Relaxed structures from a DFT study of Sn on Ga's site next to interstitial O in InGaZnO4 (P2/m)

They can include metastable forms and reference structures, such as a clean host or a free molecule. Learned potentials proposed many of the starting structures, and made any amorphous part.

A periodic cell (Ga23In24O97SnZn24, charge -1), relaxed in HSE06:
169
Lattice="-9.4983 3.2922 -8.6329 -2.0037 -9.8765 8.6329 -7.7547 6.5843 8.6329" pbc="T T T"
O -11.459 4.938 -5.445
O -8.595 3.293 -5.338
In -10.497 3.293 -4.35
In -10.493 -0.002 -4.347
In -7.645 1.648 -4.276
O -12.378 3.247 -3.357
O -6.643 -0.004 -3.291
O -9.554 -1.624 -3.185
O -9.559 1.648 -3.196
Zn -12.447 3.229 -1.36
Zn -12.44 -0.02 -1.345
Zn -6.691 0.028 -1.312
Zn -6.688 3.316 -1.326
Ga -9.56 4.946 -1.255
Zn -12.452 6.475 -1.293
Ga -9.566 -1.622 -1.23
Ga -9.571 1.656 -1.242
Ga -3.802 1.652 -1.239
O -13.513 4.82 -1.204
Ga -15.302 8.22 -1.244
O -10.496 -3.251 -1.078
O -10.479 0.019 -1.058
O -4.71 0.005 -1.028
O -10.474 3.299 -1.037
O -7.728 -1.591 -0.934
O -13.467 1.598 -0.946
O -7.725 1.673 -0.929
O -12.708 6.275 0.841
O -9.613 -4.858 0.918
O -9.561 -1.62 0.914
O -3.786 -1.649 0.926
O -9.564 1.652 0.927
O -3.793 1.655 0.921
O -15.318 4.875 0.914
O -9.537 4.946 0.943
O -15.296 8.223 0.922
O -6.814 -3.207 1.042
O -6.794 0.036 1.047
O -1.038 0.001 1.04
O -12.561 3.218 1.037
O -6.782 3.318 1.029
O -12.551 -3.292 1.056
O -12.534 -0.028 1.062
Ga -1.936 -1.659 1.223
Ga -7.715 1.682 1.217
Zn -10.551 -6.564 1.305
Ga -7.792 -4.779 1.277
Zn -4.817 -3.316 1.299
Ga -13.461 -1.658 1.256
Ga -7.728 -1.584 1.275
Zn -4.806 0.006 1.31
Ga -13.457 1.59 1.268
Zn -10.575 3.314 1.324
Ga -13.529 4.773 1.347
Zn -16.293 6.549 1.314
Zn -10.597 -3.227 1.392
Zn -10.565 0.009 1.384
O -7.722 1.685 3.142
O -7.718 -4.924 3.19
O -1.935 -1.661 3.161
O -13.489 -1.644 3.188
O -7.734 -1.629 3.204
O -13.464 1.636 3.216
O -13.466 4.909 3.242
O -7.684 4.964 3.178
O -4.853 -3.284 3.284
O -4.844 0.015 3.291
O -16.362 3.283 3.342
O -10.623 3.288 3.314
O -4.845 3.297 3.316
O -16.34 6.576 3.307
O -13.54 8.222 3.268
O -10.604 -3.255 3.363
O -10.611 -0.024 3.357
O -10.577 6.49 3.384
In -6.74 -6.569 4.311
In -9.635 -4.936 4.312
In -3.866 -4.924 4.323
In -12.525 -3.293 4.32
In -6.748 -3.281 4.292
In -15.379 -1.648 4.347
In -3.876 -1.649 4.273
In -12.527 -0.004 4.334
In -6.763 0.01 4.25
In -9.636 1.652 4.288
In -6.761 3.299 4.272
In -12.488 6.573 4.341
In -15.394 1.647 4.373
In -3.892 1.64 4.371
In -12.501 3.274 4.359
In -15.387 4.94 4.352
In -9.621 4.922 4.355
In -9.653 -1.639 4.541
O -8.649 -6.572 5.327
O -2.908 -6.599 5.325
O -8.606 -3.357 5.299
O -14.415 -3.301 5.328
O -2.89 -3.293 5.295
O -8.61 0.09 5.283
O -14.399 3.306 5.33
O -8.647 3.298 5.319
O -5.814 -8.228 5.444
O -11.558 -4.957 5.434
O -5.808 -4.918 5.443
O -11.672 -1.648 5.424
O -5.793 -1.639 5.403
O -14.425 0.006 5.352
O -17.353 1.643 5.438
O -5.873 1.653 5.374
O -11.55 1.648 5.461
O -11.571 4.914 5.488
O -9.649 -1.644 7.151
Zn -2.96 -6.585 7.302
Zn -8.666 -3.299 7.301
Ga -5.796 -1.657 7.339
Zn -8.674 0.011 7.288
Ga -5.826 1.61 7.32
Zn -8.684 3.28 7.307
Zn -14.455 3.356 7.316
Zn -8.693 6.588 7.32
Ga -5.803 -4.935 7.374
Ga -11.499 -1.652 7.4
Zn -14.463 0.105 7.357
Ga -11.557 1.628 7.405
Ga -17.348 1.688 7.381
Ga -11.558 4.929 7.418
O -6.713 -6.581 7.58
O -12.463 -3.303 7.573
O -6.692 -3.29 7.578
O -18.206 0.003 7.611
O -12.464 -0.001 7.589
O -6.709 -0.032 7.555
O -15.532 1.772 7.552
O -12.474 3.281 7.629
O -6.703 3.27 7.598
O -3.966 -8.231 7.714
O -9.721 -4.925 7.712
O -3.964 -4.941 7.699
O -15.447 -1.654 7.677
O -9.707 1.644 7.72
O -9.704 4.928 7.714
O -11.168 -1.663 9.321
O -14.71 0.279 9.489
O -5.794 -4.952 9.552
O -8.72 -3.285 9.628
O -5.785 -1.667 9.582
O -8.733 -0.019 9.628
O -11.532 1.622 9.574
O -8.777 3.276 9.673
Sn -15.283 -1.659 9.842
Ga -3.958 -8.233 9.883
Ga -9.698 -4.911 9.859
Zn -12.514 -3.259 9.913
Zn -12.518 -0.056 9.909
Ga -9.688 1.623 9.861
Zn -6.813 -6.585 9.971
Zn -6.769 -3.313 9.986
Ga -9.541 -1.653 10.021
Zn -6.795 -0.039 9.984
O -13.414 -1.662 10.275
O -9.675 1.624 11.808
O -9.69 -1.65 11.875
O -6.865 -3.293 11.971
O -12.578 0.081 11.995
In -11.67 -1.648 12.917
In -8.759 -3.305 12.997
In -8.761 0.013 13.003
O -10.652 -3.279 13.979
O -7.817 -4.953 14.091

A periodic cell (Ga23In24O97SnZn24, charge -1), relaxed in DD-r2SCAN (24.7% exact exchange):
169
Lattice="-9.4467 3.2725 -8.5453 -1.9887 -9.8174 8.5453 -7.7065 6.545 8.5453" pbc="T T T"
O -11.392 4.904 -5.391
O -8.546 3.269 -5.285
In -10.432 -0.005 -4.302
In -10.436 3.27 -4.303
In -7.601 1.635 -4.225
O -6.601 -0.01 -3.255
O -12.306 3.226 -3.315
O -9.505 1.634 -3.158
O -9.498 -1.617 -3.15
Zn -12.363 -0.026 -1.319
Zn -6.646 0.025 -1.292
Zn -12.369 3.204 -1.334
Zn -6.645 3.294 -1.305
Zn -12.378 6.43 -1.276
Ga -9.509 -1.616 -1.211
Ga -9.515 1.642 -1.221
Ga -3.78 1.637 -1.228
O -13.436 4.782 -1.171
Ga -9.505 4.915 -1.233
Ga -15.212 8.168 -1.226
O -10.435 -3.234 -1.064
O -10.414 0.015 -1.039
O -4.679 0 -1.016
O -10.41 3.276 -1.022
O -7.682 -1.584 -0.925
O -13.389 1.582 -0.933
O -7.678 1.66 -0.922
O -12.626 6.237 0.835
O -9.556 -4.834 0.91
O -9.5 -1.616 0.905
O -3.76 -1.644 0.918
O -9.503 1.638 0.919
O -3.768 1.639 0.914
O -15.228 4.846 0.902
O -9.477 4.913 0.931
O -15.202 8.172 0.91
O -12.476 -3.279 1.042
O -6.769 -3.187 1.03
O -12.457 -0.034 1.047
O -6.751 0.034 1.034
O -1.029 -0.004 1.026
O -12.482 3.192 1.02
O -6.74 3.296 1.015
Ga -7.743 -4.749 1.249
Ga -13.379 -1.654 1.236
Ga -1.921 -1.653 1.207
Ga -13.374 1.575 1.244
Ga -7.664 1.67 1.2
Zn -10.489 -6.53 1.287
Zn -4.788 -3.3 1.281
Ga -7.679 -1.576 1.257
Zn -4.776 0.001 1.29
Zn -10.511 3.293 1.302
Ga -13.446 4.738 1.313
Zn -16.198 6.511 1.293
Zn -10.535 -3.21 1.371
Zn -10.5 0.004 1.362
O -1.921 -1.653 3.129
O -7.671 1.671 3.109
O -7.635 4.932 3.143
O -7.67 -4.897 3.15
O -13.408 -1.639 3.153
O -7.688 -1.622 3.172
O -13.383 1.622 3.176
O -13.385 4.874 3.199
O -13.465 8.169 3.235
O -4.819 -3.266 3.251
O -10.537 -3.237 3.329
O -10.544 -0.032 3.321
O -4.813 0.01 3.256
O -16.267 3.262 3.301
O -10.556 3.263 3.277
O -4.812 3.273 3.279
O -10.509 6.44 3.343
O -16.242 6.536 3.271
In -6.705 -3.265 4.246
In -3.849 -1.642 4.233
In -6.719 0.007 4.211
In -9.576 1.638 4.245
In -6.717 3.276 4.23
In -6.698 -6.532 4.26
In -9.574 -4.91 4.267
In -3.838 -4.895 4.285
In -12.449 -3.278 4.277
In -15.287 -1.641 4.304
In -12.45 -0.007 4.288
In -15.302 1.635 4.323
In -3.865 1.625 4.326
In -12.425 3.251 4.31
In -15.294 4.907 4.304
In -9.56 4.887 4.313
In -12.412 6.529 4.286
In -9.592 -1.633 4.505
O -2.867 -3.274 5.249
O -8.554 0.089 5.237
O -2.889 -6.565 5.275
O -8.593 -6.535 5.276
O -14.329 -3.286 5.279
O -8.549 -3.343 5.251
O -14.339 0.006 5.299
O -5.832 1.64 5.327
O -14.312 3.281 5.277
O -8.59 3.272 5.269
O -5.777 -8.183 5.384
O -11.488 -4.93 5.383
O -5.772 -4.892 5.391
O -11.605 -1.641 5.373
O -5.756 -1.632 5.354
O -17.246 1.63 5.387
O -11.481 1.634 5.406
O -11.501 4.881 5.431
O -9.593 -1.637 7.079
Zn -2.937 -6.552 7.237
Zn -8.611 -3.282 7.236
Zn -8.621 0.008 7.225
Zn -14.362 3.337 7.247
Zn -8.627 3.257 7.242
Ga -5.767 -4.911 7.306
Ga -5.76 -1.651 7.275
Ga -11.434 -1.645 7.326
Zn -14.374 0.105 7.284
Ga -11.488 1.615 7.335
Ga -5.791 1.597 7.257
Ga -17.247 1.675 7.314
Ga -11.488 4.895 7.345
Zn -8.636 6.544 7.253
O -6.668 -6.548 7.506
O -12.388 -3.285 7.502
O -6.648 -3.275 7.509
O -18.096 -0.001 7.533
O -12.389 -0.004 7.515
O -6.667 -0.036 7.486
O -15.44 1.765 7.488
O -6.659 3.25 7.524
O -3.941 -8.187 7.635
O -9.66 -4.899 7.632
O -3.938 -4.917 7.621
O -15.35 -1.646 7.594
O -9.649 1.633 7.639
O -12.396 3.258 7.551
O -9.645 4.895 7.632
O -11.101 -1.655 9.231
O -14.615 0.275 9.394
O -5.754 -4.927 9.455
O -8.667 -3.266 9.524
O -5.745 -1.659 9.484
O -8.681 -0.021 9.523
O -11.459 1.612 9.476
O -8.721 3.254 9.572
Sn -15.185 -1.651 9.74
Ga -3.928 -8.189 9.776
Ga -9.634 -4.884 9.754
Zn -12.438 -3.242 9.811
Zn -12.442 -0.058 9.807
Ga -9.626 1.611 9.757
Zn -6.769 -6.552 9.86
Zn -6.726 -3.297 9.873
Ga -9.478 -1.646 9.913
Zn -6.753 -0.041 9.87
O -13.331 -1.653 10.19
O -9.611 1.612 11.687
O -6.82 -3.277 11.843
O -9.625 -1.642 11.753
O -12.494 0.086 11.87
In -11.597 -1.642 12.776
In -8.702 -3.287 12.866
In -8.704 0.01 12.874
O -10.585 -3.261 13.839
O -7.764 -4.927 13.949

A periodic cell (Ga23In24O97SnZn24, charge -1), relaxed in r2SCAN:
169
Lattice="-9.5138 3.2959 -8.5977 -2.0024 -9.8877 8.5977 -7.7605 6.5918 8.5977" pbc="T T T"
O -11.475 4.938 -5.429
O -8.606 3.29 -5.325
In -10.505 -0.005 -4.329
In -10.51 3.293 -4.33
In -7.656 1.647 -4.247
O -6.649 -0.012 -3.267
O -12.394 3.249 -3.329
O -9.563 -1.627 -3.166
O -9.574 1.646 -3.173
Zn -12.45 -0.027 -1.325
Zn -6.695 0.025 -1.295
Zn -12.457 3.225 -1.341
Zn -6.694 3.32 -1.309
Zn -12.467 6.471 -1.283
Ga -9.578 -1.626 -1.215
Ga -3.808 1.649 -1.229
Ga -9.585 1.654 -1.224
O -13.531 4.812 -1.169
Ga -9.575 4.951 -1.239
Ga -15.319 8.226 -1.229
O -10.513 -3.256 -1.067
O -10.494 0.015 -1.041
O -4.718 0 -1.016
O -10.49 3.3 -1.022
O -7.734 -1.595 -0.925
O -13.481 1.592 -0.936
O -7.731 1.673 -0.925
O -12.7 6.278 0.836
O -9.628 -4.869 0.915
O -3.79 -1.656 0.921
O -9.571 -1.628 0.908
O -9.574 1.649 0.923
O -3.798 1.652 0.917
O -15.339 4.882 0.906
O -9.549 4.949 0.935
O -15.313 8.229 0.912
O -12.558 -3.302 1.044
O -6.811 -3.209 1.036
O -6.794 0.034 1.036
O -1.03 -0.005 1.026
O -12.564 3.215 1.022
O -6.783 3.321 1.015
O -12.539 -0.034 1.05
Ga -7.796 -4.784 1.246
Ga -13.473 -1.665 1.239
Ga -1.933 -1.665 1.21
Ga -13.467 1.586 1.245
Ga -7.718 1.682 1.204
Zn -10.562 -6.577 1.292
Zn -4.821 -3.325 1.286
Ga -7.733 -1.587 1.263
Zn -4.81 0.001 1.293
Zn -10.584 3.316 1.308
Ga -13.54 4.771 1.312
Zn -16.313 6.557 1.299
Zn -10.607 -3.232 1.381
Zn -10.573 0.003 1.372
O -1.935 -1.665 3.144
O -7.726 1.684 3.124
O -7.724 -4.935 3.164
O -13.506 -1.65 3.168
O -7.747 -1.633 3.191
O -13.479 1.634 3.191
O -13.48 4.91 3.214
O -7.69 4.969 3.159
O -10.61 -3.257 3.346
O -4.852 -3.291 3.263
O -10.616 -0.034 3.338
O -4.846 0.01 3.267
O -16.383 3.285 3.314
O -10.63 3.288 3.29
O -4.846 3.297 3.291
O -16.356 6.584 3.284
O -13.557 8.228 3.257
O -10.583 6.485 3.36
In -6.766 0.007 4.235
In -6.745 -6.578 4.291
In -9.641 -4.945 4.289
In -3.865 -4.931 4.313
In -12.538 -3.303 4.299
In -6.753 -3.289 4.268
In -15.396 -1.653 4.331
In -3.877 -1.654 4.258
In -12.54 -0.006 4.31
In -15.41 1.646 4.346
In -3.893 1.637 4.348
In -9.644 1.65 4.27
In -12.514 3.275 4.334
In -6.764 3.299 4.254
In -15.401 4.942 4.327
In -9.627 4.922 4.344
In -12.499 6.575 4.317
In -9.659 -1.644 4.545
O -8.655 -6.581 5.316
O -2.91 -6.612 5.316
O -8.605 -3.375 5.29
O -14.431 -3.311 5.318
O -2.887 -3.297 5.288
O -14.442 0.008 5.339
O -8.61 0.097 5.277
O -14.414 3.304 5.315
O -8.65 3.295 5.309
O -5.817 -8.242 5.424
O -11.569 -4.966 5.417
O -5.811 -4.926 5.427
O -11.697 -1.653 5.406
O -5.796 -1.644 5.388
O -17.365 1.641 5.424
O -11.562 1.646 5.441
O -5.871 1.652 5.362
O -11.583 4.914 5.469
O -9.66 -1.649 7.096
Zn -2.958 -6.598 7.286
Zn -8.673 -3.303 7.284
Ga -5.801 -1.663 7.322
Zn -8.683 0.007 7.274
Zn -14.477 0.111 7.33
Ga -5.833 1.607 7.303
Zn -8.687 3.279 7.289
Zn -14.464 3.363 7.293
Zn -8.696 6.591 7.303
Ga -5.809 -4.944 7.355
Ga -11.515 -1.657 7.368
Ga -11.571 1.624 7.382
Ga -17.37 1.689 7.363
Ga -11.571 4.929 7.395
O -6.719 -0.037 7.537
O -15.549 1.782 7.545
O -6.721 -6.593 7.557
O -12.481 -3.307 7.55
O -6.701 -3.297 7.56
O -15.453 -1.659 7.636
O -18.227 0 7.586
O -12.482 -0.006 7.564
O -12.491 3.279 7.605
O -6.711 3.271 7.576
O -3.966 -8.245 7.686
O -3.963 -4.951 7.672
O -9.728 -4.931 7.683
O -9.715 1.643 7.689
O -9.71 4.929 7.68
O -11.174 -1.668 9.282
O -14.702 0.279 9.447
O -5.798 -4.962 9.509
O -5.788 -1.671 9.538
O -11.544 1.62 9.533
O -8.722 -3.288 9.573
O -8.736 -0.024 9.571
O -8.777 3.276 9.626
Ga -3.955 -8.247 9.83
Ga -9.703 -4.918 9.81
Sn -15.288 -1.663 9.799
Ga -9.694 1.622 9.813
Zn -6.817 -6.597 9.917
Zn -12.524 -3.269 9.871
Zn -6.772 -3.32 9.931
Zn -12.527 -0.056 9.866
Zn -6.799 -0.042 9.928
Ga -9.542 -1.657 9.975
O -13.413 -1.666 10.252
O -9.693 -1.653 11.826
O -9.679 1.622 11.756
O -6.869 -3.3 11.909
O -12.582 0.086 11.937
In -8.763 -3.311 12.947
In -11.679 -1.654 12.859
In -8.764 0.011 12.956
O -10.659 -3.283 13.933
O -7.819 -4.963 14.038
